Relaxed surfaces of WAl4Sc2O12 (R-3)

Miller indices refer to the conventional cell with roughly a = 4.9 Å, c = 26.4 Å. A slab's termination, or an adsorbate's site, needn't be the most stable one. Unless it was free, the lattice is the bulk crystal's, which may come from another functional.

A (0001) slab (8 Al, 24 O, 4 Sc and 2 W atoms), relaxed in r2SCAN:
38
Lattice="4.9447 0 0 -2.4724 4.2822 0 0 0 31.9782" pbc="T T F"
Al 0 0 8.303
O 3.243 0.084 8.301
O 0.924 1.432 8.301
O 3.251 2.766 8.301
Al 2.472 1.427 9.304
Sc 0 2.855 9.4
O 1.534 0.145 10.45
O 4.052 1.256 10.45
O 1.831 2.881 10.45
W 0 0 11.595
O 0.713 1.417 12.686
O -1.602 2.956 12.686
O 0.889 4.191 12.686
Al 0 2.855 13.62
Sc 2.472 1.427 13.895
O -0.676 1.554 14.911
O 1.465 2.92 14.911
O -0.789 4.091 14.911
Al 0 0 15.728
Al 0 2.855 16.25
O 0.676 1.301 17.067
O -1.683 3.046 17.067
O 1.007 4.217 17.067
Sc 2.472 1.427 18.083
Al 0 0 18.358
O -0.713 1.438 19.292
O 1.584 2.946 19.292
O -0.871 4.181 19.292
W 0 2.855 20.383
O 0.893 1.599 21.528
O -1.534 2.709 21.528
O 0.641 4.256 21.528
Sc 0 0 22.578
Al 2.472 1.427 22.675
O 1.694 0.089 23.677
O 4.021 1.423 23.677
O 1.702 2.771 23.677
Al 0 2.855 23.675

A (11-20) slab (20 Al, 60 O, 10 Sc and 5 W atoms), relaxed in r2SCAN:
95
Lattice="8.5645 0 0 2.8548 8.7976 0 0 0 28.0117" pbc="T T F"
O 4.892 0.573 7.579
O 3.102 6.796 7.779
O 7.511 2.634 7.972
Al 5.999 1.836 8.211
O 2.29 3.605 8.183
O 5.225 3.432 8.325
Sc 10.304 5.576 8.322
O 5.701 7.789 8.297
O 8.436 4.983 8.802
Sc 9.171 2.795 9.048
Al 6.783 4.302 8.985
Al 4.307 6.764 9.023
W 4.045 0.009 9.132
Al 3.751 3.81 9.172
O 5.626 5.579 9.568
O 5.649 1.108 9.806
O 2.919 1.204 9.831
O 3.076 5.365 9.884
O 8.687 1.022 9.971
O 7.366 7.56 10.463
O 7.285 3.459 10.559
O 4.244 7.639 10.634
O 4.021 3.24 10.837
O 10.041 7.742 10.796
O 1.46 3.357 10.907
W 11.415 8.788 11.421
Sc 5.817 2.26 11.45
Sc 5.704 6.39 11.451
Al 2.798 2.03 11.559
Al 2.816 4.66 11.586
Al 8.658 6.91 11.582
Al 8.552 4.114 11.713
O 9.81 5.531 12.086
O 7.396 5.525 12.245
O 1.443 1.085 12.291
O 4.198 1.087 12.421
O 7.277 1.125 12.394
O 4.25 5.427 12.503
O 2.86 3.332 13.041
O 2.994 7.661 13.083
O 5.794 7.655 13.24
O 8.509 7.757 13.151
O 5.843 3.319 13.324
O 8.357 3.344 13.312
W 4.282 0 14.006
Al 7.094 2.004 14.034
Sc 1.366 2.192 13.996
Al 4.293 4.119 13.963
Al 7.127 4.679 14.048
Sc 10.053 6.606 14.016
Al 4.326 6.793 13.977
O 3.063 5.454 14.7
O 5.576 5.479 14.688
O 5.625 1.142 14.772
O 2.91 1.041 14.861
O 8.425 1.137 14.929
O 8.559 5.466 14.97
O 7.17 3.371 15.509
O 4.142 7.673 15.618
O 7.222 7.71 15.591
O 9.976 7.713 15.72
O 4.023 3.273 15.767
O 1.609 3.266 15.926
Al 2.867 4.684 16.299
Al 2.762 1.887 16.43
Al 8.603 4.138 16.425
Al 8.622 6.768 16.452
W 0.004 0.01 16.591
Sc 5.715 2.408 16.56
Sc 5.602 6.537 16.561
O 9.96 5.44 17.105
O 1.378 1.056 17.216
O 7.398 5.558 17.175
O 7.175 1.158 17.378
O 4.053 1.238 17.549
O 4.135 5.338 17.452
O 2.732 7.776 18.041
O 8.344 3.433 18.128
O 8.5 7.593 18.181
O 5.771 7.69 18.206
O 5.793 3.218 18.444
Al 7.668 4.987 18.84
W 7.375 8.789 18.88
Al 7.112 2.033 18.989
Al 4.637 4.496 19.026
Sc 2.248 6.003 18.964
O 2.984 3.815 19.21
O 5.719 1.009 19.714
Sc 1.116 3.222 19.69
O 6.194 5.365 19.686
O 9.129 5.192 19.829
Al 5.421 6.961 19.801
O 3.908 6.164 20.04
O 8.317 2.002 20.233
O 6.527 8.225 20.432

A (1 1 -2 12) slab (28 Al, 84 O, 14 Sc and 7 W atoms), relaxed in r2SCAN:
133
Lattice="8.5645 0 0 2.8548 13.2363 0 0 0 27.2663" pbc="T T F"
O 7.354 11.226 6.945
Sc 6.185 2.551 7.504
O 5.932 4.615 7.515
O 6.434 0.724 7.966
O 6.162 13.148 8.201
O 4.297 2.804 8.366
O 7.513 6.835 8.411
O 7.625 3.213 8.63
Al 4.517 4.631 8.632
O 4.332 6.44 8.603
Sc 5.612 7.918 8.593
W 7.034 11.502 8.602
Al 3.134 1.54 8.792
O 7.077 9.497 8.816
Al 7.186 5.012 8.872
O 4.123 9.243 8.87
O 9.968 8.985 9.013
O 1.766 2.608 9.148
Al 8.351 8.305 9.089
Al 6.745 0.216 9.568
O 8.55 11.853 9.567
O 2.797 11.341 9.885
Al 8.699 2.743 9.97
O 3.127 4.769 10.018
O 5.707 4.909 10.037
O 5.652 11.408 10.005
O 8.345 0.908 10.145
W 2.848 9.524 10.12
O 8.611 4.767 10.165
Sc 1.517 6.184 10.399
Al 4.336 6.344 10.514
Sc 4.168 12.822 10.45
O 3.04 1.124 10.554
O 2.972 7.527 10.606
O 5.783 7.487 10.634
Al 2.767 3.1 10.749
O 8.515 7.533 10.682
O 5.822 0.894 10.896
O 4.247 9.711 11.576
O 7.348 2.976 11.651
O 1.25 3.064 11.659
O 7.113 9.566 11.682
O 10.081 9.659 11.653
Al 5.75 10.81 11.757
Al 4.296 0.892 11.861
O 4.202 2.888 11.885
Sc 5.738 4.226 11.934
Sc 8.737 11.22 11.917
W 7.127 7.675 12.031
Al 8.553 4.431 12.071
O 7.232 5.755 12.219
O 6.945 12.286 12.2
Al 7.055 1.19 12.286
O 1.456 5.593 12.32
O 4.196 5.73 12.263
O 10.154 12.56 12.263
O 4.387 12.283 12.355
O 3.033 1.18 13.328
O 8.544 7.904 13.276
O 5.55 1.245 13.389
O 2.75 7.742 13.37
O 5.819 7.769 13.384
Al 9.98 9.084 13.381
O 8.503 1.082 13.531
Al 2.866 12.335 13.513
W 2.855 5.847 13.633
Sc 4.259 9.25 13.579
Sc 1.451 2.445 13.688
O 5.771 10.612 13.736
Al 5.699 12.597 13.753
Al 4.294 2.611 13.885
O 8.455 3.926 13.883
O 2.96 3.953 13.896
O 2.676 10.514 13.939
O 8.724 10.45 13.877
O 5.73 3.791 13.99
O 4.254 6.101 14.946
O 4.178 12.648 14.912
O 7.042 5.94 15.047
O 1.514 5.965 15.004
Al 7.219 10.505 14.98
O 6.975 12.371 15.004
O 10.184 12.645 15.066
W 7.147 4.02 15.236
Al 5.721 7.264 15.195
Sc 5.537 0.474 15.35
Sc 8.537 7.469 15.332
O 10.072 8.807 15.381
Al 9.978 10.803 15.405
Al 8.524 0.885 15.51
O 4.193 2.036 15.613
O 7.161 2.129 15.584
O 4.459 8.631 15.607
O 6.926 8.718 15.615
O 1.463 1.984 15.69
O 8.452 10.801 16.37
Al 2.942 8.594 16.518
O 5.759 4.162 16.585
O 8.491 4.208 16.632
O 2.738 4.168 16.66
O 2.67 10.571 16.713
Al 1.374 5.351 16.752
Sc 4.397 12.109 16.816
Sc 4.193 5.51 16.868
W 2.862 2.171 17.146
O 5.663 6.928 17.101
O 5.929 10.787 17.121
O 8.568 6.786 17.229
O 2.582 6.926 17.248
O 8.622 0.287 17.261
Al 5.576 8.952 17.296
O 2.913 0.354 17.381
Al 7.529 11.479 17.699
O 8.579 13.078 17.699
O 3.944 9.087 18.118
Al 5.923 3.389 18.178
O 4.306 2.71 18.253
O 7.197 2.198 18.45
O 1.587 2.452 18.396
Al 7.088 6.683 18.394
Al 2.575 10.155 18.474
Al 9.758 7.064 18.635
O 6.649 8.482 18.637
W 7.24 0.193 18.665
Sc 8.662 3.777 18.673
O 1.378 5.254 18.663
O 6.761 4.86 18.855
O 9.977 8.891 18.9
O 10.967 11.783 19.065
O 7.84 10.971 19.3
O 8.342 7.08 19.751
Sc 8.089 9.144 19.762
O 6.92 0.469 20.321

A (01-15) slab (16 Al, 48 O, 8 Sc and 4 W atoms), relaxed in r2SCAN:
76
Lattice="4.9447 0 0 2.4724 11.3285 0 0 0 28.0863" pbc="T T F"
O 3.5 2.563 7.505
O 4.089 5.147 8.046
Al 4.802 3.488 8.148
O 3.152 7.622 8.248
O 3.802 10.402 8.208
Al 2.543 5.864 8.509
O 0.679 1.603 8.592
O 1.441 4.362 8.627
Sc 4.782 8.624 8.655
Sc 2.513 2.564 9.107
O 5.921 6.877 9.171
W 2.604 11.282 9.231
O 6.569 9.581 9.325
O 3.368 0.711 9.763
Al 4.895 5.42 9.751
Al 2.394 7.971 9.934
O 4.297 3.526 9.961
O 3.22 6.12 10.235
O 4.051 8.623 10.611
O 3.389 11.273 10.843
O 1.72 2.414 11.272
Al 2.553 0.718 11.43
O 5.634 5.08 11.467
Al 4.996 3.205 11.609
O 6.491 7.848 11.573
O 5.686 10.385 11.98
Sc 2.457 5.951 12.067
O 3.984 1.713 12.201
W 4.943 8.651 12.358
O 3.492 4.223 12.571
Sc 0.014 0.021 12.837
O 4.239 6.908 12.778
Al 2.487 2.725 13.058
O 3.367 9.437 13.131
O 1.82 0.857 13.279
Al 4.933 5.268 13.3
O 0.806 3.48 13.427
O 1.59 5.908 14.022
O 5.827 8.656 14.064
O 6.611 11.083 14.659
O 3.124 2.378 14.807
Al 2.484 9.295 14.787
Al 2.458 0.51 15.028
O 4.05 5.126 14.955
Sc 4.931 3.214 15.25
O 3.179 7.656 15.308
O 3.925 10.341 15.516
W 2.475 5.912 15.728
O 0.96 1.521 15.886
Sc 4.96 8.613 16.019
O 1.732 4.178 16.106
Al 4.893 0.03 16.477
O 5.87 6.716 16.513
O 6.728 9.484 16.619
Al 2.392 2.517 16.657
O 3.224 0.821 16.814
O 4.028 3.29 17.243
O 3.366 5.94 17.475
O 4.198 8.444 17.851
O 3.12 11.038 18.125
Al 5.023 6.592 18.153
O 1.576 2.524 18.323
Al 2.522 9.144 18.335
O 5.793 4.983 18.761
W 4.813 3.281 18.855
O 6.44 7.686 18.915
Sc 2.432 0.671 18.979
Sc 2.636 5.94 19.432
O 4.265 1.632 19.494
O 5.976 10.201 19.459
Al 4.874 8.7 19.577
O 4.265 6.941 19.838
O 3.615 4.161 19.879
Al 2.615 11.075 19.938
O 3.328 9.417 20.04
O 1.444 0.672 20.581

A (10-17) slab (32 Al, 96 O, 16 Sc and 8 W atoms), relaxed in r2SCAN:
152
Lattice="9.8894 0 0 -2.4724 13.313 0 0 0 26.5763" pbc="T T F"
O 1.459 0.134 7.322
Sc 2.774 1.378 7.791
O 3.522 3.311 7.84
O 1.602 7.276 7.976
O 6.51 7.356 7.999
O 4.71 0.893 8.161
O 3.703 11.377 8.25
O -1.431 10.974 8.286
O 9.204 1.186 8.416
O 0.776 4.273 8.446
Al -2.16 12.716 8.415
O 5.92 4.417 8.488
Sc 0.203 6.293 8.73
Sc 5.149 6.296 8.697
O 6.064 11.899 8.731
Al 5.029 2.814 8.792
O 4.125 8.698 8.777
O 0.966 11.614 8.766
Al 2.43 12.516 8.75
O -0.798 8.438 8.877
Al 0.126 2.658 8.998
Al 2.524 4.101 9.176
W -0.132 10.167 9.204
W 4.931 10.279 9.178
Sc 7.582 0.405 9.257
O 1.785 2.183 9.446
Al 7.42 7.726 9.447
Al 2.453 7.75 9.426
O 6.696 2.312 9.5
Al 7.343 4.218 9.531
O 3.187 5.833 9.556
O 8.118 5.866 9.624
O 1.597 9.351 9.809
O 6.537 9.461 9.767
O 8.859 3.295 10.217
O -1.82 12.966 10.204
O 3.28 12.998 10.232
O 3.997 3.155 10.284
O 1.023 6.839 10.582
O 5.97 6.9 10.583
O 4.249 10.539 10.816
O -0.74 10.501 10.875
O 8.304 0.789 11.105
O 1.813 4.208 11.054
O 3.435 0.731 11.174
Al 2.506 2.3 11.193
O 6.725 4.276 11.223
O 3.317 7.781 11.247
Al 7.39 2.361 11.326
O 8.234 7.797 11.337
Al 2.491 5.945 11.431
Al 7.412 6.031 11.562
Sc 2.434 9.588 11.706
Sc 7.383 9.621 11.791
O 1.628 11.546 11.845
W 4.906 0.006 11.931
O 0.856 1.738 11.875
O 6.537 11.579 11.88
W -2.415 13.288 11.877
O 5.81 1.715 11.969
Sc 0.052 3.683 11.988
Sc 4.889 3.627 12.061
Al 0.028 7.359 12.066
Al 4.95 7.367 12.06
O -0.793 5.58 12.289
O 4.152 5.586 12.256
Al 0.038 10.894 12.543
O 0.667 9.066 12.559
O 5.598 9.078 12.554
Al 4.948 10.914 12.57
O -0.871 12.504 12.699
O 4.06 12.495 12.716
O 3.146 2.86 12.904
O 8.163 2.905 12.884
O 1.482 6.444 13.051
O 6.415 6.493 13.092
O 3.475 10.034 13.485
O -1.482 10.083 13.525
O 4.199 0.309 13.693
O 9.216 0.354 13.672
O 0.871 4.023 13.878
O 5.829 4.032 13.86
Al -0.038 5.633 14.033
Al 4.941 5.613 14.006
O 4.291 7.449 14.022
O -0.667 7.461 14.017
O 0.793 10.947 14.287
O 5.737 10.941 14.32
Al -0.028 9.168 14.51
Al 4.939 9.16 14.516
Sc 5.001 12.9 14.515
O 6.551 1.499 14.608
W 7.456 3.208 14.645
Sc -0.052 12.844 14.588
O 1.616 1.476 14.701
W 2.415 3.239 14.699
O 3.352 4.948 14.696
O 8.261 4.981 14.731
Sc 2.506 6.906 14.786
Sc 7.456 6.939 14.871
Al 2.478 10.496 15.014
Al 7.398 10.582 15.145
O 1.656 8.73 15.239
Al 4.972 0.853 15.25
O 6.573 8.746 15.329
Al -0.033 0.914 15.383
O 8.927 2.483 15.402
O 3.165 12.251 15.353
O 4.057 2.425 15.471
O -1.813 12.319 15.522
O 0.74 6.026 15.701
O 5.641 5.988 15.76
O 3.919 9.627 15.994
O -1.023 9.688 15.994
O 8.365 0.059 16.292
O 6.609 3.529 16.344
O 1.82 3.561 16.373
O 1.031 13.232 16.359
O 3.353 7.066 16.809
O 8.292 7.176 16.767
O 1.772 10.661 16.952
O 6.703 10.694 17.021
Al 2.546 12.309 17.045
O 5.665 0.902 17.076
O 0.688 1.031 17.13
Al 2.47 8.801 17.129
Al 7.436 8.777 17.15
Sc 4.78 2.808 17.32
W 4.958 6.248 17.399
W 0.132 6.36 17.372
Al 7.365 12.426 17.4
Al 2.347 0.556 17.578
O 0.798 8.089 17.699
Al 7.333 0.4 17.784
Al 7.46 4.011 17.826
O 3.826 4.628 17.846
O 8.923 4.913 17.81
O 5.765 7.829 17.799
Sc -0.203 10.234 17.846
Sc 4.74 10.231 17.879
O 3.969 12.11 18.088
O -0.776 12.254 18.131
O 3.157 2.028 18.161
Al 2.16 3.811 18.161
O 6.187 5.15 18.327
O 1.431 5.553 18.29
O 7.652 2.321 18.416
O 3.38 9.171 18.577
O -1.602 9.251 18.601
O 6.367 13.216 18.737
Sc -0.302 1.836 18.785
O 1.014 3.08 19.254
